Relaxed structures from a DFT study of these cases:
- the reaction Hf(OtBu)4 → Hf(OtBu)3* + OtBu* (Hf(OtBu)4 = tetrakis(tert-butoxo)hafnium) on amorphous HfO2 with 6.7 OH per nm²
- the reaction O-H* + Hf(OtBu)4 → O-Hf(OtBu)3* + tBuOH (Hf(OtBu)4 = tetrakis(tert-butoxo)hafnium) on amorphous HfO2 with 6.7 OH per nm²
- tetrakis(tert-butoxo)hafnium adsorbed on amorphous HfO2 with 6.7 OH per nm²

They can include metastable forms and reference structures, such as a clean host or a free molecule. Learned potentials proposed many of the starting structures, and made any amorphous part.

A slab (C16H64Hf57O130), relaxed in r2SCAN+rVV10 with the first 98 atoms held:
267
Lattice="15.2472 0 0 -0.319 15.6743 0 0 0 35" pbc="T T F"
H 7.604 2.005 6
H -0.179 9.842 6
O 8.225 2.324 6.655
O 0.442 10.161 6.655
H 1.45 0.731 7.021
H 4.524 0.804 7.006
H 8.914 8.568 7.021
H 11.988 8.641 7.006
O 8.821 7.727 7.479
O 1.038 15.564 7.479
O 3.826 1.022 7.627
O 11.291 8.86 7.627
H 10.919 1.131 7.691
H 3.136 8.968 7.691
O 7.547 5.319 7.87
O -0.236 13.156 7.87
O 5.129 7.232 8.066
O 12.593 15.069 8.066
Hf 7.816 3.453 8.209
H 10.625 4.383 8.22
Hf 0.032 11.29 8.209
H 2.842 12.22 8.22
O 5.897 3.012 8.3
O 10.089 3.586 8.312
O 13.361 10.85 8.3
O 2.306 11.423 8.312
O 10.721 0.922 8.61
Hf 7.031 7.106 8.558
O 2.938 8.759 8.61
Hf 14.495 14.944 8.558
O 2.511 3.734 8.75
O 9.975 11.571 8.75
O 11.856 6.194 8.916
Hf 10.344 7.409 8.914
O 4.073 14.031 8.916
Hf 2.561 15.247 8.914
Hf 4.123 2.649 8.981
H 1.353 7.215 8.958
Hf 11.587 10.486 8.981
H 8.817 15.052 8.958
O 14.827 1.235 9.287
O 7.044 9.072 9.287
O 0.89 6.638 9.578
O 8.354 14.475 9.578
O 14.596 4.25 9.751
Hf 4.214 7.455 9.782
O 6.813 12.088 9.751
Hf 11.678 15.292 9.782
O 8.764 6.704 9.932
O 0.981 14.541 9.932
Hf 10.463 2.474 10.042
Hf 2.68 10.312 10.042
O 3.262 1.059 10.13
O 8.433 2.797 10.117
Hf 1.417 4.688 10.109
O 10.726 8.896 10.13
O 0.65 10.634 10.117
Hf 8.881 12.526 10.109
Hf 13.088 5.505 10.356
O 3.423 5.713 10.39
O 6.07 6.754 10.431
Hf 5.305 13.342 10.356
O 10.887 13.55 10.39
O 13.534 14.591 10.431
O 11.571 4.074 10.567
O 3.788 11.911 10.567
O 12.37 1.489 10.836
Hf 14.381 2.308 10.78
O 4.586 9.326 10.836
Hf 6.598 10.145 10.78
O 4.514 3.097 10.872
O 11.978 10.934 10.872
O 10.217 0.44 10.973
O 13.995 7.212 10.951
O 2.434 8.277 10.973
O 6.212 15.049 10.951
O 1.076 2.909 11.216
O 8.54 10.746 11.216
O 6.831 4.718 11.661
Hf 7.788 6.702 11.7
Hf 0.68 7.495 11.69
O 14.295 12.555 11.661
Hf 0.005 14.54 11.7
Hf 8.144 15.332 11.69
Hf 4.758 4.939 11.828
Hf 12.222 12.776 11.828
Hf 2.804 2.056 11.92
Hf 10.268 9.893 11.92
O 0.854 5.526 11.956
O 8.318 13.363 11.956
O 11.955 6.266 12.061
O 4.172 14.104 12.061
O 10.081 2.694 12.168
Hf 8.046 3.218 12.179
O 13.575 4.257 12.203
O 2.298 10.531 12.168
Hf 0.263 11.055 12.179
O 5.792 12.094 12.203
O 1.731 0.351 12.337
O 14.596 0.892 12.263
O 7.277 1.349 12.325
O 9.204 8.186 12.336
O 6.814 8.725 12.264
O 14.745 9.185 12.33
O 3.051 4.077 12.6
Hf 11.323 4.383 12.639
O 9.193 5.191 12.555
O 10.513 11.916 12.593
Hf 3.518 12.234 12.641
O 1.414 13.03 12.55
Hf 3.594 8.729 12.743
Hf 11.358 0.878 12.761
O 4.59 6.862 12.789
Hf 13.146 7.796 12.781
O 12.05 14.71 12.818
Hf 5.351 15.652 12.752
O 4.187 1.224 13.157
O 11.696 9.096 13.157
O 9.622 0.053 13.462
O 12.138 2.602 13.5
O 1.853 7.913 13.468
O 4.352 10.463 13.49
Hf 14.962 4.729 13.605
O 14.567 6.731 13.601
Hf 7.161 12.562 13.599
O 6.74 14.565 13.592
O 7.348 6.659 13.728
O 14.812 14.499 13.73
O 5.154 4.563 13.919
O 12.627 12.388 13.906
Hf 0.568 0.935 13.989
Hf 8.041 8.766 13.993
O 2.179 2.283 14.241
O 7.886 3.562 14.242
O 9.655 10.106 14.23
O 0.124 11.417 14.244
O 14.921 2.766 14.282
O 7.157 10.605 14.254
O 10.685 4.758 14.539
O 2.945 12.684 14.532
Hf 3.086 4.213 14.587
Hf 10.559 12.023 14.577
Hf 5.475 6.685 14.749
O 1.393 5.269 14.8
Hf 8.74 5.506 14.756
O 4.041 8.374 14.828
O 8.87 13.131 14.754
Hf 0.982 13.359 14.758
Hf 12.946 14.512 14.77
H 7.213 15.074 14.824
O 11.741 0.546 14.909
H 15.013 7.14 14.926
O 5.91 1.392 14.965
O 13.389 4.511 15.038
O 13.455 9.233 15.011
O 9.454 7.582 15.061
Hf 5.35 10.147 15.141
O 5.641 12.322 15.098
O 1.65 15.432 15.074
Hf 3.663 1.032 15.166
Hf 13.125 2.321 15.16
O 12.262 7.094 15.224
Hf 11.145 8.858 15.153
O 4.443 14.93 15.328
O 14.224 0.584 15.381
Hf 6.197 3.417 15.376
Hf 2.201 7.293 15.374
O 6.473 8.415 15.394
Hf 13.672 11.26 15.368
Hf 9.639 15.028 15.367
O 3.74 5.946 15.624
O 11.219 13.731 15.609
O 7.597 15.331 15.747
O 4.116 3.029 15.835
O 0.138 7.39 15.847
O 11.61 10.843 15.794
O 6.823 5.362 15.855
O 14.286 13.216 15.857
Hf 11.892 5.32 16.057
Hf 4.133 13.105 16.131
Hf 6.261 0.285 16.726
O 9.791 5.353 16.7
O 4.157 10.93 16.665
H 8.476 11.673 16.682
O 2.015 13.163 16.714
O 12.134 3.199 16.788
Hf 13.765 8.186 16.804
O 2.322 8.548 16.929
H 3.432 10.333 16.941
O 6.775 2.393 17.104
O 11.684 8.679 17.23
O 14.146 10.306 17.171
O 9.985 0.04 17.276
O 4.23 0.842 17.256
H 11.56 2.773 17.437
H 9.42 5.849 17.436
H 1.561 8.611 17.526
H 1.614 13.593 17.474
O 5.443 13.995 17.53
H 10.203 0.93 17.613
O 13.028 6.264 17.58
H 11.592 9.552 17.631
C 9.02 11.499 17.614
H 9.985 12.01 17.573
H 4.161 1.705 17.68
H 9.201 10.424 17.719
H 12.176 15.471 17.807
H 7.259 2.534 17.924
H 6.331 11.48 17.861
H 11.985 12.98 17.949
H 14.571 10.51 18.007
H 6.272 13.662 17.963
H 13.244 5.995 18.474
O 14.885 8.277 18.485
O 7.24 0.311 18.579
O 7.994 13.435 18.614
H 10.318 4.032 18.738
H 13.685 15.472 18.743
C 6.848 11.336 18.812
C 8.206 12.035 18.791
H 13.52 12.946 18.824
C 12.595 15.507 18.816
C 12.435 13.019 18.943
H -0.077 7.514 18.99
H 6.958 10.262 18.978
H 12.613 0.777 19.275
O 9.862 1.501 19.289
Hf 8.899 15.169 19.338
H 6.361 15.584 19.255
H 11.776 3.359 19.519
H 12.088 12.161 19.524
H 8.085 3.518 19.607
H 6.216 11.744 19.605
C 12.057 14.33 19.635
C 10.747 3.691 19.684
O 10.655 14.423 19.725
C 8.945 11.734 20.094
H 9.912 12.234 20.108
C 9.908 2.54 20.244
H 9.097 10.657 20.203
H 10.771 4.538 20.375
C 8.488 3.046 20.509
H 7.843 2.209 20.779
H 5.398 14.759 20.802
H 8.371 12.088 20.948
H 13.716 14.278 21.043
C 12.627 14.361 21.052
O 8.032 15.172 21.091
H 6.025 0.804 21.175
H 11.591 1.741 21.327
H 8.462 3.787 21.311
C 10.56 2.037 21.533
H 12.35 15.293 21.548
H 12.218 13.531 21.633
C 5.7 15.465 21.584
H 10.027 1.167 21.913
H 6.7 12.975 21.885
C 7.081 15.09 22.128
H 10.571 2.811 22.305
H 4.943 15.422 22.369
C 7.041 13.66 22.663
H 7.824 1.4 22.901
H 8.037 13.353 22.986
C 7.794 0.369 23.256
H 6.358 13.583 23.512
H 8.781 0.107 23.638
H 7.078 0.308 24.078

A slab (C16H64Hf57O130), relaxed in r2SCAN+rVV10 with the first 98 atoms held:
267
Lattice="15.2472 0 0 -0.319 15.6743 0 0 0 35" pbc="T T F"
H 7.604 2.005 6
H -0.179 9.842 6
O 8.225 2.324 6.655
O 0.442 10.161 6.655
H 1.45 0.731 7.021
H 4.524 0.804 7.006
H 8.914 8.568 7.021
H 11.988 8.641 7.006
O 8.821 7.727 7.479
O 1.038 15.564 7.479
O 3.826 1.022 7.627
O 11.291 8.86 7.627
H 10.919 1.131 7.691
H 3.136 8.968 7.691
O 7.547 5.319 7.87
O -0.236 13.156 7.87
O 5.129 7.232 8.066
O 12.593 15.069 8.066
Hf 7.816 3.453 8.209
H 10.625 4.383 8.22
Hf 0.032 11.29 8.209
H 2.842 12.22 8.22
O 5.897 3.012 8.3
O 10.089 3.586 8.312
O 13.361 10.85 8.3
O 2.306 11.423 8.312
O 10.721 0.922 8.61
Hf 7.031 7.106 8.558
O 2.938 8.759 8.61
Hf 14.495 14.944 8.558
O 2.511 3.734 8.75
O 9.975 11.571 8.75
O 11.856 6.194 8.916
Hf 10.344 7.409 8.914
O 4.073 14.031 8.916
Hf 2.561 15.247 8.914
Hf 4.123 2.649 8.981
H 1.353 7.215 8.958
Hf 11.587 10.486 8.981
H 8.817 15.052 8.958
O 14.827 1.235 9.287
O 7.044 9.072 9.287
O 0.89 6.638 9.578
O 8.354 14.475 9.578
O 14.596 4.25 9.751
Hf 4.214 7.455 9.782
O 6.813 12.088 9.751
Hf 11.678 15.292 9.782
O 8.764 6.704 9.932
O 0.981 14.541 9.932
Hf 10.463 2.474 10.042
Hf 2.68 10.312 10.042
O 3.262 1.059 10.13
O 8.433 2.797 10.117
Hf 1.417 4.688 10.109
O 10.726 8.896 10.13
O 0.65 10.634 10.117
Hf 8.881 12.526 10.109
Hf 13.088 5.505 10.356
O 3.423 5.713 10.39
O 6.07 6.754 10.431
Hf 5.305 13.342 10.356
O 10.887 13.55 10.39
O 13.534 14.591 10.431
O 11.571 4.074 10.567
O 3.788 11.911 10.567
O 12.37 1.489 10.836
Hf 14.381 2.308 10.78
O 4.586 9.326 10.836
Hf 6.598 10.145 10.78
O 4.514 3.097 10.872
O 11.978 10.934 10.872
O 10.217 0.44 10.973
O 13.995 7.212 10.951
O 2.434 8.277 10.973
O 6.212 15.049 10.951
O 1.076 2.909 11.216
O 8.54 10.746 11.216
O 6.831 4.718 11.661
Hf 7.788 6.702 11.7
Hf 0.68 7.495 11.69
O 14.295 12.555 11.661
Hf 0.005 14.54 11.7
Hf 8.144 15.332 11.69
Hf 4.758 4.939 11.828
Hf 12.222 12.776 11.828
Hf 2.804 2.056 11.92
Hf 10.268 9.893 11.92
O 0.854 5.526 11.956
O 8.318 13.363 11.956
O 11.955 6.266 12.061
O 4.172 14.104 12.061
O 10.081 2.694 12.168
Hf 8.046 3.218 12.179
O 13.575 4.257 12.203
O 2.298 10.531 12.168
Hf 0.263 11.055 12.179
O 5.792 12.094 12.203
O 1.742 0.348 12.34
O 14.603 0.89 12.26
O 7.28 1.349 12.333
O 9.223 8.181 12.343
O 6.83 8.712 12.25
O 14.748 9.185 12.343
O 3.047 4.085 12.596
Hf 11.32 4.381 12.634
O 9.193 5.193 12.554
O 10.51 11.925 12.59
Hf 3.532 12.224 12.645
O 1.41 13.037 12.553
Hf 3.593 8.726 12.744
Hf 11.357 0.874 12.758
O 4.597 6.866 12.793
Hf 13.132 7.774 12.805
O 12.057 14.712 12.82
Hf 5.35 15.627 12.78
O 4.232 1.27 13.153
O 11.739 9.151 13.158
O 9.636 0.04 13.46
O 12.145 2.597 13.49
O 1.862 7.908 13.472
O 4.359 10.452 13.488
Hf 14.973 4.739 13.596
O 14.596 6.744 13.606
Hf 7.171 12.572 13.589
O 6.793 14.588 13.601
O 7.351 6.659 13.729
O 14.812 14.503 13.732
O 5.151 4.563 13.917
O 12.622 12.388 13.907
Hf 0.569 0.939 13.985
Hf 8.042 8.768 13.986
O 2.182 2.28 14.216
O 7.882 3.569 14.248
O 9.659 10.107 14.214
O 7.157 10.607 14.225
O 0.113 11.426 14.248
O 14.929 2.775 14.276
O 10.672 4.724 14.533
O 2.918 12.639 14.531
Hf 3.081 4.212 14.583
Hf 10.561 12.025 14.575
O 1.394 5.273 14.814
Hf 8.74 5.503 14.755
Hf 5.48 6.694 14.75
O 4.043 8.378 14.839
O 8.875 13.12 14.79
Hf 0.983 13.36 14.756
Hf 12.952 14.527 14.766
H 7.268 15.149 14.838
O 11.746 0.545 14.919
H 15.023 7.179 14.941
O 5.944 1.412 15.02
O 13.404 4.519 15.027
O 12.225 7.088 15.029
O 5.613 12.344 15.011
Hf 3.668 1.03 15.143
Hf 13.128 2.344 15.148
O 9.447 7.596 15.07
Hf 11.145 8.857 15.133
O 13.47 9.254 15.079
Hf 5.365 10.162 15.143
O 1.648 15.441 15.073
O 4.45 14.937 15.173
O 14.225 0.599 15.382
Hf 6.178 3.432 15.366
Hf 2.218 7.286 15.38
O 6.476 8.422 15.384
Hf 13.661 11.282 15.36
Hf 9.656 15.02 15.377
O 3.751 5.937 15.619
O 11.236 13.73 15.619
O 4.097 3.016 15.828
O 11.58 10.845 15.821
O 7.649 15.409 15.763
O 6.829 5.369 15.861
O 0.156 7.433 15.859
O 14.285 13.226 15.865
Hf 11.903 5.374 15.998
Hf 4.151 13.161 16.076
O 12.082 3.235 16.743
O 9.822 5.393 16.691
O 4.22 10.992 16.682
O 2.047 13.22 16.712
Hf 6.301 0.325 16.77
H 8.635 11.182 16.79
H 6.924 11.566 16.774
Hf 13.828 8.25 16.86
O 2.373 8.483 16.978
H 3.497 10.421 16.998
O 4.227 0.765 17.221
O 6.667 2.472 17.18
H 11.35 2.796 17.192
O 11.707 8.614 17.2
O 14.163 10.379 17.202
O 10.066 0.005 17.333
H 9.468 5.932 17.404
C 7.714 11.11 17.375
H 1.689 13.738 17.439
O 5.522 14.015 17.414
O 13.087 6.294 17.483
H 1.641 8.458 17.608
H 11.551 9.466 17.627
H 7.498 10.053 17.559
H 12.479 14.876 17.605
H 4.115 1.597 17.697
H 10.655 15.632 17.662
H 6.372 13.668 17.842
H 7.166 2.84 17.913
H 14.463 10.776 18.021
H 12.083 12.473 18.115
H 9.333 2.935 18.242
H 13.55 5.976 18.262
O 7.914 13.285 18.359
O 7.352 0.249 18.55
O 14.824 8.141 18.578
H 13.894 14.914 18.641
C 12.812 15.055 18.632
C 7.84 11.892 18.681
H 9.972 11.635 18.77
H 12.915 0.413 18.912
H 7.631 1.06 18.999
H 5.693 11.861 19.008
H 11.617 2.055 19.132
C 12.44 12.651 19.133
H 13.525 12.512 19.151
C 9.19 3.322 19.256
H 9.621 4.324 19.307
H -0.11 8.726 19.266
C 9.104 11.428 19.397
Hf 8.84 14.855 19.377
H 8.116 3.423 19.461
O 10.712 14.278 19.496
H 9.057 10.352 19.59
C 6.612 11.647 19.558
C 12.1 14.077 19.571
H 11.98 11.923 19.804
H 6.571 10.605 19.887
O 9.335 1.079 20.065
C 11.336 2.389 20.132
C 9.816 2.373 20.283
H 11.75 3.387 20.294
H 9.23 11.949 20.347
H 6.663 12.296 20.43
H 11.785 1.702 20.852
C 12.559 14.298 21.01
O 8.16 14.18 21.071
H 13.641 14.177 21.102
H 12.29 15.302 21.342
C 9.439 2.846 21.689
H 12.069 13.58 21.669
H 8.355 2.837 21.813
H 9.798 3.862 21.869
H 7.633 0.715 22.215
H 6.015 15.186 22.212
H 9.875 2.187 22.441
C 7.99 14.36 22.46
H 9.734 15.62 22.576
H 6.511 12.789 22.655
C 6.961 15.467 22.678
H 8.185 12.24 22.834
H 10.046 13.92 22.945
C 7.489 13.049 23.063
C 9.335 14.737 23.077
H 6.789 15.647 23.742
H 7.397 13.131 24.149
H 9.239 14.946 24.146

A slab (C16H64Hf57O130), relaxed in r2SCAN+rVV10 with the first 98 atoms held:
267
Lattice="15.2472 0 0 -0.319 15.6743 0 0 0 35" pbc="T T F"
H 7.604 2.005 6
H -0.179 9.842 6
O 8.225 2.324 6.655
O 0.442 10.161 6.655
H 1.45 0.731 7.021
H 4.524 0.804 7.006
H 8.914 8.568 7.021
H 11.988 8.641 7.006
O 8.821 7.727 7.479
O 1.038 15.564 7.479
O 3.826 1.022 7.627
O 11.291 8.86 7.627
H 10.919 1.131 7.691
H 3.136 8.968 7.691
O 7.547 5.319 7.87
O -0.236 13.156 7.87
O 5.129 7.232 8.066
O 12.593 15.069 8.066
Hf 7.816 3.453 8.209
H 10.625 4.383 8.22
Hf 0.032 11.29 8.209
H 2.842 12.22 8.22
O 5.897 3.012 8.3
O 10.089 3.586 8.312
O 13.361 10.85 8.3
O 2.306 11.423 8.312
O 10.721 0.922 8.61
Hf 7.031 7.106 8.558
O 2.938 8.759 8.61
Hf 14.495 14.944 8.558
O 2.511 3.734 8.75
O 9.975 11.571 8.75
O 11.856 6.194 8.916
Hf 10.344 7.409 8.914
O 4.073 14.031 8.916
Hf 2.561 15.247 8.914
Hf 4.123 2.649 8.981
H 1.353 7.215 8.958
Hf 11.587 10.486 8.981
H 8.817 15.052 8.958
O 14.827 1.235 9.287
O 7.044 9.072 9.287
O 0.89 6.638 9.578
O 8.354 14.475 9.578
O 14.596 4.25 9.751
Hf 4.214 7.455 9.782
O 6.813 12.088 9.751
Hf 11.678 15.292 9.782
O 8.764 6.704 9.932
O 0.981 14.541 9.932
Hf 10.463 2.474 10.042
Hf 2.68 10.312 10.042
O 3.262 1.059 10.13
O 8.433 2.797 10.117
Hf 1.417 4.688 10.109
O 10.726 8.896 10.13
O 0.65 10.634 10.117
Hf 8.881 12.526 10.109
Hf 13.088 5.505 10.356
O 3.423 5.713 10.39
O 6.07 6.754 10.431
Hf 5.305 13.342 10.356
O 10.887 13.55 10.39
O 13.534 14.591 10.431
O 11.571 4.074 10.567
O 3.788 11.911 10.567
O 12.37 1.489 10.836
Hf 14.381 2.308 10.78
O 4.586 9.326 10.836
Hf 6.598 10.145 10.78
O 4.514 3.097 10.872
O 11.978 10.934 10.872
O 10.217 0.44 10.973
O 13.995 7.212 10.951
O 2.434 8.277 10.973
O 6.212 15.049 10.951
O 1.076 2.909 11.216
O 8.54 10.746 11.216
O 6.831 4.718 11.661
Hf 7.788 6.702 11.7
Hf 0.68 7.495 11.69
O 14.295 12.555 11.661
Hf 0.005 14.54 11.7
Hf 8.144 15.332 11.69
Hf 4.758 4.939 11.828
Hf 12.222 12.776 11.828
Hf 2.804 2.056 11.92
Hf 10.268 9.893 11.92
O 0.854 5.526 11.956
O 8.318 13.363 11.956
O 11.955 6.266 12.061
O 4.172 14.104 12.061
O 10.081 2.694 12.168
Hf 8.046 3.218 12.179
O 13.575 4.257 12.203
O 2.298 10.531 12.168
Hf 0.263 11.055 12.179
O 5.792 12.094 12.203
O 1.731 0.35 12.344
O 14.598 0.895 12.265
O 7.272 1.35 12.324
O 9.196 8.182 12.333
O 6.808 8.723 12.264
O 14.744 9.181 12.328
O 1.411 13.014 12.547
O 3.049 4.064 12.603
Hf 11.313 4.389 12.634
O 9.19 5.185 12.554
O 10.507 11.919 12.587
Hf 3.55 12.225 12.649
Hf 5.671 0 12.725
Hf 11.371 0.887 12.744
O 4.585 6.858 12.794
Hf 13.146 7.803 12.767
Hf 3.591 8.728 12.751
O 12.042 14.704 12.788
O 4.159 1.187 13.193
O 11.677 9.072 13.161
O 9.617 0.076 13.467
O 12.137 2.621 13.486
O 1.85 7.909 13.469
O 4.339 10.46 13.522
Hf 14.959 4.728 13.609
O 14.543 6.728 13.608
O 7.346 6.652 13.728
Hf 7.11 12.58 13.657
O 14.795 14.501 13.717
O 6.666 14.573 13.653
O 5.157 4.548 13.911
O 12.603 12.397 13.907
Hf 0.584 0.925 14.008
Hf 8.033 8.767 13.986
O 7.893 3.547 14.236
O 9.648 10.108 14.213
O 0.084 11.406 14.224
O 2.187 2.273 14.297
O 14.934 2.764 14.257
O 7.139 10.607 14.258
O 10.699 4.796 14.532
O 2.999 12.786 14.511
Hf 3.085 4.203 14.591
Hf 10.524 12.049 14.569
Hf 0.975 13.332 14.681
O 11.803 0.545 14.838
O 1.396 5.271 14.799
Hf 8.742 5.507 14.757
Hf 5.473 6.674 14.751
O 4.028 8.366 14.842
O 8.822 13.113 14.797
Hf 12.937 14.517 14.755
H 15.017 7.156 14.911
H 7.221 15.056 14.93
O 5.882 1.327 15.004
O 13.408 9.229 15.008
Hf 13.135 2.314 15.138
O 13.416 4.495 15.09
O 9.446 7.576 15.06
O 1.654 15.402 15.098
Hf 3.684 1.029 15.24
Hf 11.137 8.861 15.161
Hf 5.353 10.153 15.175
O 5.584 12.303 15.163
O 12.242 7.084 15.308
O 14.244 0.579 15.393
Hf 6.206 3.389 15.366
Hf 2.209 7.286 15.38
O 6.465 8.403 15.384
Hf 13.643 11.272 15.367
Hf 9.672 15.138 15.382
O 3.742 5.933 15.628
O 11.185 13.774 15.606
O 4.354 14.909 15.697
O 4.14 3.044 15.841
O 0.143 7.412 15.831
O 11.567 10.868 15.808
O 7.616 15.295 15.842
O 6.817 5.338 15.852
O 14.235 13.211 15.851
Hf 11.884 5.273 16.086
Hf 3.971 13.034 16.278
H 8.331 10.359 16.477
O 1.804 12.759 16.531
O 12.008 3.111 16.717
O 9.777 5.316 16.709
Hf 6.247 0.257 16.834
Hf 13.749 8.161 16.79
O 4.208 10.86 16.786
O 10.147 0.639 16.998
H 11.291 2.523 17.018
O 2.333 8.496 16.981
H 6.598 13.295 16.964
O 6.803 2.386 17.093
H 3.486 10.258 17.057
O 14.135 10.294 17.16
H 8.819 12.659 17.169
O 11.705 8.712 17.253
H 1.307 12.897 17.338
O 4.274 0.99 17.352
O 5.844 13.673 17.441
H 9.389 5.778 17.457
H 1.547 8.562 17.546
H 9.531 9.556 17.522
C 8.518 9.956 17.476
H 9.395 0.68 17.605
O 13.03 6.235 17.605
H 7.824 9.131 17.648
H 11.678 9.609 17.609
H 4.279 1.882 17.716
H 7.212 2.568 17.943
H 1.312 14.627 17.872
H 14.598 10.459 17.985
H 10.195 12.081 18.119
C 9.124 12.296 18.155
H 13.345 5.934 18.458
O 14.882 8.269 18.475
C 8.309 11.054 18.508
O 6.933 11.393 18.477
O 3.668 13.25 18.494
O 7.139 0.363 18.63
H 2.447 15.642 18.73
H 4.41 8.835 18.761
H 1.335 11.882 18.752
C 1.78 14.789 18.842
H 8.949 13.091 18.884
H -0.086 7.516 18.998
H 6.798 15.263 19.208
H 6.082 9.021 19.319
Hf 5.502 12.438 19.277
C 2.567 13.598 19.39
C 5.071 8.751 19.626
H 0.99 15.045 19.551
C 1.698 12.369 19.659
C 8.684 10.546 19.897
H 5.068 7.709 19.953
H 9.756 10.344 19.96
H 8.148 9.622 20.124
H 2.514 9.433 20.202
H 2.281 11.628 20.199
O 4.698 11.024 20.332
H 0.835 12.649 20.268
O 6.389 13.653 20.482
H 3.848 14.894 20.546
H 8.427 11.291 20.653
C 3.178 14.051 20.715
H 8.571 15.114 20.704
C 4.597 9.667 20.752
C 3.143 9.353 21.091
H 3.725 13.24 21.206
H 8.943 13.458 21.219
H 6.616 0.463 21.297
H 2.39 14.367 21.402
H 3.058 8.333 21.473
C 8.427 14.378 21.498
C 6.94 14.116 21.717
H 6.507 9.739 21.761
H 2.768 10.038 21.854
C 5.469 9.499 21.994
C 6.234 15.411 22.109
H 5.184 15.225 22.336
H 5.424 8.473 22.365
H 8.884 14.763 22.412
H 7.23 12.118 22.498
H 5.13 10.17 22.785
C 6.725 13.045 22.778
H 5.661 12.832 22.891
H 7.023 0.165 22.997
H 7.118 13.374 23.742
